Relaxed structures from a DFT study of Pt on Ir's site at the 1/2⟨110⟩ 60° dislocation in Ir (Fm-3m)

They can include metastable forms and reference structures, such as a clean host or a free molecule. Learned potentials proposed many of the starting structures, and made any amorphous part.

The defect in the dipole's cell (Ir629Pt), relaxed in PBEsol with the first 417 atoms held:
630
Lattice="41.2196 0 -0.6772 1.2199 26.5685 0.7014 0 0 8.1259" pbc="T T T"
Ir 34.02 0.874 -0.262
Ir 29.19 1.041 -0.292
Ir 24.336 1.26 -0.314
Ir 38.848 0.854 -0.192
Ir 35.643 3.057 -0.193
Ir 30.854 3.17 -0.224
Ir 26.027 3.374 -0.24
Ir 32.51 5.323 -0.163
Ir 27.737 5.492 -0.171
Ir 22.82 5.698 -0.175
Ir 40.429 3.069 -0.131
Ir 37.247 5.254 -0.142
Ir 24.94 7.872 -0.109
Ir 20.484 8.04 -0.073
Ir 26.536 10.019 -0.053
Ir 16.011 7.983 0.024
Ir 21.998 10.23 -0.01
Ir 23.564 12.403 0.025
Ir 17.475 10.246 0.074
Ir 19.005 12.484 0.07
Ir 15.953 14.682 0.139
Ir 20.551 14.695 0.09
Ir 22.118 16.889 0.12
Ir 12.946 10.178 0.213
Ir 14.444 12.432 0.158
Ir 11.351 14.57 0.23
Ir 23.715 19.074 0.159
Ir 25.382 21.24 0.206
Ir 11.497 7.925 0.259
Ir 9.859 12.287 0.304
Ir 27.056 23.379 0.269
Ir 28.732 25.497 0.338
Ir 23.893 25.694 0.313
Ir 8.376 9.992 0.387
Ir 5.27 12.09 0.448
Ir 6.76 14.384 0.36
Ir 2.274 7.549 0.544
Ir 6.922 7.704 0.468
Ir 3.773 9.811 0.503
Ir 2.463 0.949 0.604
Ir 3.997 3.19 0.607
Ir 0.762 5.301 0.563
Ir 5.506 5.436 0.586
Ir 7.292 1.122 0.678
Ir 8.803 3.365 0.669
Ir 10.305 5.602 0.677
Ir 12.145 1.304 0.775
Ir 17.028 1.386 0.948
Ir 13.699 3.519 0.879
Ir 21.9 1.357 1.022
Ir 18.641 3.585 1.041
Ir 36.431 0.846 1.119
Ir 31.609 0.943 1.074
Ir 26.766 1.15 1.052
Ir 33.252 3.097 1.143
Ir 28.447 3.265 1.122
Ir 23.597 3.489 1.104
Ir 15.245 5.711 1.092
Ir 38.034 3.048 1.187
Ir 34.88 5.274 1.2
Ir 39.614 5.263 1.228
Ir 30.131 5.398 1.186
Ir 25.317 5.599 1.183
Ir 20.22 5.746 1.175
Ir 27.206 7.746 1.238
Ir 18.258 8.008 1.315
Ir 22.705 7.995 1.259
Ir 24.265 10.141 1.319
Ir 2.131 25.277 1.271
Ir 19.733 10.259 1.379
Ir 21.284 12.469 1.398
Ir 22.851 14.649 1.43
Ir 5.482 23.209 1.39
Ir 6.988 25.452 1.382
Ir 13.752 7.978 1.495
Ir 15.216 10.219 1.49
Ir 16.726 12.467 1.462
Ir 13.652 14.636 1.533
Ir 18.251 14.704 1.465
Ir 24.428 16.827 1.468
Ir 15.171 16.891 1.512
Ir 19.802 16.921 1.481
Ir 12.038 19.034 1.535
Ir 16.707 19.131 1.51
Ir 21.382 19.122 1.511
Ir 8.789 21.141 1.481
Ir 13.537 21.285 1.504
Ir 18.272 21.353 1.531
Ir 10.291 23.387 1.456
Ir 15.081 23.522 1.514
Ir 11.82 25.629 1.454
Ir 12.154 12.372 1.579
Ir 9.054 14.484 1.645
Ir 10.546 16.768 1.584
Ir 7.398 18.868 1.626
Ir 23.007 21.306 1.554
Ir 24.653 23.467 1.613
Ir 19.867 23.557 1.579
Ir 16.652 25.742 1.564
Ir 21.483 25.749 1.647
Ir 9.222 7.81 1.74
Ir 10.664 10.097 1.656
Ir 7.565 12.187 1.735
Ir 5.95 16.577 1.71
Ir 26.309 25.604 1.682
Ir 6.079 9.893 1.807
Ir 0.049 0.886 1.904
Ir 1.602 3.119 1.934
Ir 3.131 5.362 1.928
Ir 4.603 7.618 1.871
Ir 4.875 1.031 1.997
Ir 6.399 3.274 1.99
Ir 7.892 5.521 1.958
Ir 9.719 1.218 2.072
Ir 11.224 3.461 2.081
Ir 14.583 1.353 2.225
Ir 19.468 1.397 2.347
Ir 16.165 3.555 2.34
Ir 12.782 5.647 2.277
Ir 34.02 0.874 2.447
Ir 29.19 1.041 2.416
Ir 24.336 1.26 2.395
Ir 21.138 3.581 2.435
Ir 38.848 0.854 2.517
Ir 35.643 3.057 2.515
Ir 30.854 3.17 2.485
Ir 26.027 3.374 2.469
Ir 32.51 5.323 2.546
Ir 27.737 5.492 2.538
Ir 17.706 5.741 2.507
Ir 22.82 5.698 2.534
Ir 40.429 3.069 2.577
Ir 37.247 5.254 2.567
Ir 24.94 7.872 2.6
Ir 20.484 8.04 2.636
Ir 16.011 7.983 2.732
Ir 26.536 10.019 2.656
Ir 21.998 10.23 2.698
Ir 23.564 12.403 2.733
Ir 4.559 25.355 2.693
Ir 17.475 10.246 2.783
Ir 19.005 12.484 2.778
Ir 15.953 14.682 2.848
Ir 20.551 14.695 2.799
Ir 17.486 16.921 2.847
Ir 22.118 16.889 2.828
Ir 6.395 21.055 2.807
Ir 11.166 21.22 2.848
Ir 7.888 23.301 2.78
Ir 12.688 23.464 2.837
Ir 9.407 25.544 2.772
Ir 12.946 10.178 2.922
Ir 14.444 12.432 2.867
Ir 11.351 14.57 2.938
Ir 12.857 16.839 2.896
Ir 9.711 18.96 2.923
Ir 14.371 19.093 2.871
Ir 19.045 19.142 2.863
Ir 23.715 19.074 2.867
Ir 25.382 21.24 2.915
Ir 15.905 21.333 2.87
Ir 20.639 21.343 2.898
Ir 17.475 23.554 2.904
Ir 14.233 25.7 2.857
Ir 11.497 7.925 2.968
Ir 9.859 12.287 3.013
Ir 8.244 16.68 2.993
Ir 27.056 23.379 2.977
Ir 22.258 23.529 2.953
Ir 28.732 25.497 3.046
Ir 23.893 25.694 3.022
Ir 19.07 25.762 2.969
Ir 8.376 9.992 3.096
Ir 6.76 14.384 3.069
Ir 6.922 7.704 3.177
Ir 3.773 9.811 3.212
Ir 5.27 12.09 3.156
Ir 2.463 0.949 3.312
Ir 3.997 3.19 3.316
Ir 0.762 5.301 3.272
Ir 5.506 5.436 3.295
Ir 2.274 7.549 3.253
Ir 7.292 1.122 3.386
Ir 8.803 3.365 3.377
Ir 10.305 5.602 3.386
Ir 12.145 1.304 3.484
Ir 13.699 3.519 3.587
Ir 17.028 1.386 3.657
Ir 21.9 1.357 3.731
Ir 18.641 3.585 3.749
Ir 36.431 0.846 3.828
Ir 31.609 0.943 3.783
Ir 26.766 1.15 3.761
Ir 28.447 3.265 3.831
Ir 23.597 3.489 3.813
Ir 15.245 5.711 3.801
Ir 38.034 3.048 3.895
Ir 33.252 3.097 3.852
Ir 34.88 5.274 3.908
Ir 39.614 5.263 3.937
Ir 30.131 5.398 3.894
Ir 25.317 5.599 3.892
Ir 20.22 5.746 3.883
Ir 27.206 7.746 3.947
Ir 18.258 8.008 4.023
Ir 22.705 7.995 3.968
Ir 24.265 10.141 4.028
Ir 2.131 25.277 3.98
Ir 19.733 10.259 4.088
Ir 21.284 12.469 4.106
Ir 22.851 14.649 4.139
Ir 5.482 23.209 4.098
Ir 6.988 25.452 4.091
Ir 13.752 7.978 4.203
Ir 15.216 10.219 4.199
Ir 16.726 12.467 4.17
Ir 13.652 14.636 4.241
Ir 18.251 14.704 4.174
Ir 24.428 16.827 4.177
Ir 15.171 16.891 4.221
Ir 19.802 16.921 4.19
Ir 12.038 19.034 4.244
Ir 16.707 19.132 4.218
Ir 21.382 19.122 4.219
Ir 8.789 21.141 4.19
Ir 13.537 21.285 4.213
Ir 18.272 21.353 4.239
Ir 10.291 23.387 4.164
Ir 15.081 23.522 4.222
Ir 11.82 25.629 4.163
Ir 12.154 12.372 4.288
Ir 10.546 16.768 4.292
Ir 7.398 18.868 4.335
Ir 23.007 21.306 4.263
Ir 24.653 23.467 4.322
Ir 19.867 23.557 4.287
Ir 16.652 25.742 4.273
Ir 9.222 7.81 4.449
Ir 10.664 10.097 4.365
Ir 7.565 12.187 4.444
Ir 9.054 14.484 4.353
Ir 5.95 16.577 4.419
Ir 26.309 25.604 4.39
Ir 21.483 25.749 4.355
Ir 6.079 9.893 4.516
Ir 0.049 0.886 4.613
Ir 1.602 3.119 4.642
Ir 3.131 5.362 4.637
Ir 4.603 7.618 4.579
Ir 4.875 1.031 4.705
Ir 6.399 3.274 4.699
Ir 7.892 5.521 4.667
Ir 9.719 1.218 4.78
Ir 11.224 3.461 4.79
Ir 14.583 1.353 4.933
Ir 16.165 3.555 5.048
Ir 12.782 5.647 4.985
Ir 29.19 1.041 5.125
Ir 24.336 1.26 5.103
Ir 19.468 1.397 5.056
Ir 21.138 3.581 5.144
Ir 34.02 0.874 5.156
Ir 38.848 0.854 5.226
Ir 35.643 3.057 5.224
Ir 30.854 3.17 5.194
Ir 26.027 3.374 5.178
Ir 27.737 5.492 5.246
Ir 17.706 5.741 5.216
Ir 22.82 5.698 5.243
Ir 40.429 3.069 5.286
Ir 32.51 5.323 5.254
Ir 37.247 5.254 5.275
Ir 24.94 7.872 5.308
Ir 20.484 8.04 5.344
Ir 16.011 7.983 5.441
Ir 26.536 10.019 5.365
Ir 21.998 10.23 5.407
Ir 23.564 12.403 5.442
Ir 4.559 25.355 5.402
Ir 17.475 10.246 5.492
Ir 19.005 12.484 5.487
Ir 20.551 14.695 5.508
Ir 22.118 16.889 5.537
Ir 6.395 21.055 5.516
Ir 7.888 23.301 5.489
Ir 12.688 23.464 5.546
Ir 9.407 25.544 5.481
Ir 12.946 10.178 5.63
Ir 14.444 12.432 5.576
Ir 11.351 14.57 5.647
Ir 15.953 14.682 5.556
Ir 12.857 16.839 5.605
Ir 17.486 16.921 5.556
Ir 9.711 18.96 5.631
Ir 14.371 19.093 5.58
Ir 19.045 19.142 5.572
Ir 23.715 19.074 5.576
Ir 11.166 21.22 5.557
Ir 25.382 21.24 5.623
Ir 15.905 21.333 5.579
Ir 20.639 21.343 5.607
Ir 17.475 23.554 5.613
Ir 14.233 25.7 5.565
Ir 11.497 7.925 5.676
Ir 9.859 12.287 5.722
Ir 8.244 16.68 5.702
Ir 27.056 23.379 5.686
Ir 22.258 23.529 5.662
Ir 23.893 25.694 5.73
Ir 19.07 25.762 5.678
Ir 8.376 9.992 5.804
Ir 6.76 14.384 5.778
Ir 28.732 25.497 5.755
Ir 6.922 7.704 5.885
Ir 3.773 9.811 5.921
Ir 5.27 12.09 5.865
Ir 2.463 0.949 6.021
Ir 3.997 3.19 6.024
Ir 0.762 5.301 5.981
Ir 5.506 5.436 6.003
Ir 2.274 7.549 5.961
Ir 7.292 1.122 6.095
Ir 8.803 3.365 6.086
Ir 10.305 5.602 6.094
Ir 12.145 1.304 6.192
Ir 13.699 3.519 6.296
Ir 17.028 1.386 6.366
Ir 21.9 1.357 6.439
Ir 36.431 0.846 6.537
Ir 31.609 0.943 6.492
Ir 26.766 1.15 6.47
Ir 28.447 3.265 6.539
Ir 23.597 3.489 6.521
Ir 18.641 3.585 6.458
Ir 15.245 5.711 6.509
Ir 38.034 3.048 6.604
Ir 33.252 3.097 6.561
Ir 34.88 5.274 6.617
Ir 39.614 5.263 6.645
Ir 30.131 5.398 6.603
Ir 25.317 5.599 6.6
Ir 20.22 5.746 6.592
Ir 27.206 7.746 6.655
Ir 18.258 8.008 6.732
Ir 22.705 7.995 6.677
Ir 24.265 10.141 6.737
Ir 2.131 25.277 6.689
Ir 19.733 10.259 6.796
Ir 21.284 12.469 6.815
Ir 22.851 14.649 6.848
Ir 5.482 23.209 6.807
Ir 6.988 25.452 6.799
Ir 13.752 7.978 6.912
Ir 15.216 10.219 6.908
Ir 16.726 12.467 6.879
Ir 18.251 14.704 6.882
Ir 24.428 16.827 6.886
Ir 15.171 16.891 6.929
Ir 19.802 16.921 6.899
Ir 16.707 19.132 6.927
Ir 21.382 19.122 6.928
Ir 8.789 21.141 6.899
Ir 13.537 21.285 6.922
Ir 18.272 21.353 6.948
Ir 10.291 23.387 6.873
Ir 15.081 23.522 6.931
Ir 11.82 25.629 6.871
Ir 12.154 12.372 6.997
Ir 13.652 14.636 6.95
Ir 10.546 16.768 7.001
Ir 7.398 18.868 7.043
Ir 12.038 19.034 6.952
Ir 23.007 21.306 6.971
Ir 24.653 23.467 7.03
Ir 19.867 23.557 6.996
Ir 16.652 25.742 6.982
Ir 10.664 10.097 7.074
Ir 9.054 14.484 7.062
Ir 5.95 16.577 7.128
Ir 26.309 25.604 7.099
Ir 21.483 25.749 7.064
Ir 9.222 7.81 7.158
Ir 6.079 9.893 7.224
Ir 7.565 12.187 7.153
Ir 0.049 0.886 7.322
Ir 3.131 5.362 7.346
Ir 4.603 7.618 7.288
Ir 4.875 1.031 7.414
Ir 1.602 3.119 7.351
Ir 6.399 3.274 7.407
Ir 7.892 5.521 7.376
Ir 9.719 1.218 7.489
Ir 11.224 3.461 7.498
Ir 14.583 1.353 7.642
Ir 12.782 5.647 7.694
Ir 19.468 1.397 7.765
Ir 16.165 3.555 7.757
Ir 21.138 3.581 7.852
Ir 17.706 5.741 7.925
Ir 4.559 25.355 8.11
Ir 6.395 21.055 8.225
Ir 7.888 23.301 8.198
Ir 9.407 25.544 8.19
Ir 12.857 16.839 8.313
Ir 17.486 16.921 8.265
Ir 9.711 18.96 8.34
Ir 14.371 19.093 8.289
Ir 19.045 19.142 8.28
Ir 11.166 21.22 8.266
Ir 15.905 21.333 8.287
Ir 20.639 21.343 8.316
Ir 12.688 23.464 8.254
Ir 17.475 23.554 8.321
Ir 14.233 25.7 8.274
Ir 8.244 16.68 8.411
Ir 22.258 23.529 8.371
Ir 19.07 25.762 8.387
Ir 34.147 7.499 -0.119
Ir 38.822 7.468 -0.115
Ir 29.501 7.639 -0.12
Ir 35.734 9.691 -0.086
Ir 40.367 9.701 -0.111
Ir 31.114 9.811 -0.073
Ir 37.292 11.898 -0.065
Ir 38.82 14.135 -0.054
Ir 40.34 16.378 -0.075
Ir 41.805 18.627 -0.056
Ir 32.693 11.985 -0.033
Ir 28.118 12.182 -0.007
Ir 34.26 14.138 0
Ir 29.709 14.351 0.036
Pt 35.819 16.347 0.028
Ir 25.146 14.57 0.064
Ir 31.288 16.51 0.082
Ir 26.727 16.741 0.108
Ir 32.866 18.646 0.14
Ir 37.301 18.613 0.097
Ir 28.341 18.903 0.158
Ir 35.225 20.88 0.218
Ir 30.176 21.049 0.211
Ir 40.24 20.883 0.27
Ir 36.834 23.02 0.339
Ir 31.897 23.16 0.286
Ir 3.664 16.476 0.445
Ir 38.463 25.215 0.426
Ir 33.593 25.283 0.364
Ir 2.172 14.211 0.516
Ir 41.78 23.074 0.464
Ir 0.671 11.951 0.552
Ir 36.484 7.468 1.238
Ir 41.159 7.496 1.234
Ir 31.818 7.558 1.234
Ir 33.419 9.735 1.276
Ir 38.052 9.68 1.259
Ir 28.818 9.904 1.289
Ir 34.991 11.918 1.309
Ir 39.591 11.912 1.263
Ir 30.401 12.073 1.334
Ir 36.548 14.106 1.338
Ir 41.104 14.158 1.253
Ir 38.091 16.357 1.342
Ir 3.972 20.985 1.344
Ir 25.841 12.299 1.363
Ir 31.987 14.239 1.374
Ir 27.431 14.466 1.405
Ir 33.546 16.409 1.427
Ir 39.549 18.62 1.397
Ir 29.014 16.632 1.452
Ir 35.085 18.596 1.494
Ir 30.619 18.786 1.507
Ir 26.036 19.001 1.514
Ir 32.637 20.94 1.567
Ir 37.771 20.864 1.59
Ir 27.769 21.152 1.565
Ir 29.47 23.274 1.631
Ir 39.318 23.042 1.74
Ir 34.339 23.056 1.658
Ir 36.027 25.219 1.744
Ir 31.159 25.387 1.703
Ir 4.466 14.287 1.794
Ir 40.908 25.242 1.845
Ir 1.461 9.747 1.895
Ir 2.972 12.011 1.86
Ir 1.386 16.41 1.887
Ir 2.839 18.653 1.851
Ir 1.476 20.936 2.419
Ir 34.148 7.5 2.59
Ir 38.822 7.466 2.593
Ir 29.502 7.641 2.589
Ir 35.734 9.691 2.623
Ir 40.367 9.701 2.598
Ir 31.113 9.809 2.636
Ir 37.292 11.901 2.641
Ir 40.339 16.377 2.629
Ir 32.692 11.982 2.677
Ir 28.118 12.183 2.702
Ir 38.825 14.132 2.652
Ir 34.266 14.157 2.707
Ir 29.709 14.35 2.744
Ir 41.805 18.627 2.652
Ir 3.046 23.114 2.666
Ir 25.146 14.57 2.772
Ir 35.82 16.357 2.757
Ir 31.289 16.509 2.788
Ir 26.726 16.741 2.816
Ir 37.312 18.578 2.797
Ir 32.859 18.651 2.853
Ir 28.341 18.902 2.866
Ir 35.213 20.88 2.927
Ir 30.177 21.049 2.92
Ir 40.239 20.883 2.979
Ir 36.83 23.016 3.048
Ir 31.897 23.161 2.994
Ir 5.106 18.754 3.079
Ir 38.462 25.214 3.135
Ir 33.594 25.283 3.072
Ir 2.172 14.211 3.224
Ir 3.665 16.476 3.153
Ir 41.779 23.074 3.172
Ir 0.671 11.952 3.261
Ir 36.485 7.469 3.947
Ir 41.159 7.496 3.943
Ir 31.818 7.558 3.943
Ir 33.42 9.737 3.984
Ir 38.05 9.686 3.968
Ir 28.818 9.905 3.998
Ir 34.991 11.922 4.016
Ir 39.591 11.913 3.972
Ir 30.4 12.073 4.043
Ir 36.547 14.121 4.039
Ir 41.106 14.159 3.961
Ir 38.088 16.353 4.043
Ir 25.841 12.299 4.071
Ir 31.986 14.237 4.083
Ir 27.431 14.467 4.114
Ir 33.552 16.406 4.125
Ir 39.549 18.622 4.107
Ir 3.973 20.984 4.053
Ir 29.017 16.632 4.16
Ir 35.088 18.583 4.189
Ir 30.616 18.786 4.217
Ir 26.037 19 4.222
Ir 32.638 20.942 4.276
Ir 37.769 20.858 4.294
Ir 27.77 21.152 4.273
Ir 29.471 23.274 4.34
Ir 39.317 23.041 4.448
Ir 34.34 23.055 4.366
Ir 31.159 25.387 4.412
Ir 4.466 14.287 4.503
Ir 36.027 25.22 4.453
Ir 1.461 9.747 4.604
Ir 2.972 12.011 4.568
Ir 1.382 16.41 4.596
Ir 2.839 18.652 4.56
Ir 40.907 25.241 4.553
Ir 1.477 20.935 5.128
Ir 34.148 7.5 5.299
Ir 38.822 7.466 5.302
Ir 29.501 7.64 5.298
Ir 35.734 9.691 5.331
Ir 40.367 9.701 5.306
Ir 31.113 9.809 5.344
Ir 40.34 16.377 5.345
Ir 37.292 11.9 5.353
Ir 32.692 11.982 5.384
Ir 28.118 12.183 5.411
Ir 38.827 14.129 5.36
Ir 34.266 14.157 5.421
Ir 35.826 16.348 5.423
Ir 41.805 18.626 5.362
Ir 3.046 23.114 5.375
Ir 29.709 14.351 5.454
Ir 25.146 14.57 5.481
Ir 31.29 16.51 5.503
Ir 26.727 16.741 5.526
Ir 37.31 18.578 5.514
Ir 32.862 18.652 5.559
Ir 28.34 18.903 5.576
Ir 35.212 20.879 5.64
Ir 30.176 21.049 5.628
Ir 40.24 20.882 5.688
Ir 31.897 23.16 5.703
Ir 5.105 18.755 5.788
Ir 36.829 23.015 5.755
Ir 38.462 25.214 5.843
Ir 33.594 25.283 5.782
Ir 2.172 14.211 5.933
Ir 3.665 16.476 5.863
Ir 41.78 23.074 5.881
Ir 0.671 11.952 5.97
Ir 36.484 7.468 6.655
Ir 41.159 7.496 6.652
Ir 31.817 7.557 6.652
Ir 33.419 9.735 6.692
Ir 38.051 9.68 6.676
Ir 28.818 9.904 6.707
Ir 34.991 11.918 6.723
Ir 39.591 11.912 6.682
Ir 36.551 14.1 6.735
Ir 41.104 14.158 6.671
Ir 38.093 16.35 6.742
Ir 30.4 12.073 6.751
Ir 25.841 12.3 6.78
Ir 31.986 14.239 6.791
Ir 27.431 14.466 6.823
Ir 33.547 16.404 6.823
Ir 39.546 18.618 6.817
Ir 3.973 20.985 6.762
Ir 29.013 16.632 6.869
Ir 35.091 18.59 6.889
Ir 30.619 18.787 6.926
Ir 26.036 19.001 6.931
Ir 32.636 20.94 6.985
Ir 37.775 20.866 6.999
Ir 27.769 21.152 6.982
Ir 29.47 23.274 7.048
Ir 34.338 23.055 7.076
Ir 31.158 25.387 7.12
Ir 4.466 14.287 7.211
Ir 39.32 23.043 7.157
Ir 36.026 25.219 7.161
Ir 1.461 9.747 7.312
Ir 2.972 12.011 7.277
Ir 1.386 16.41 7.303
Ir 2.84 18.652 7.268
Ir 40.908 25.242 7.261
Ir 1.478 20.936 7.836
Ir 3.046 23.114 8.083
Ir 5.106 18.755 8.497
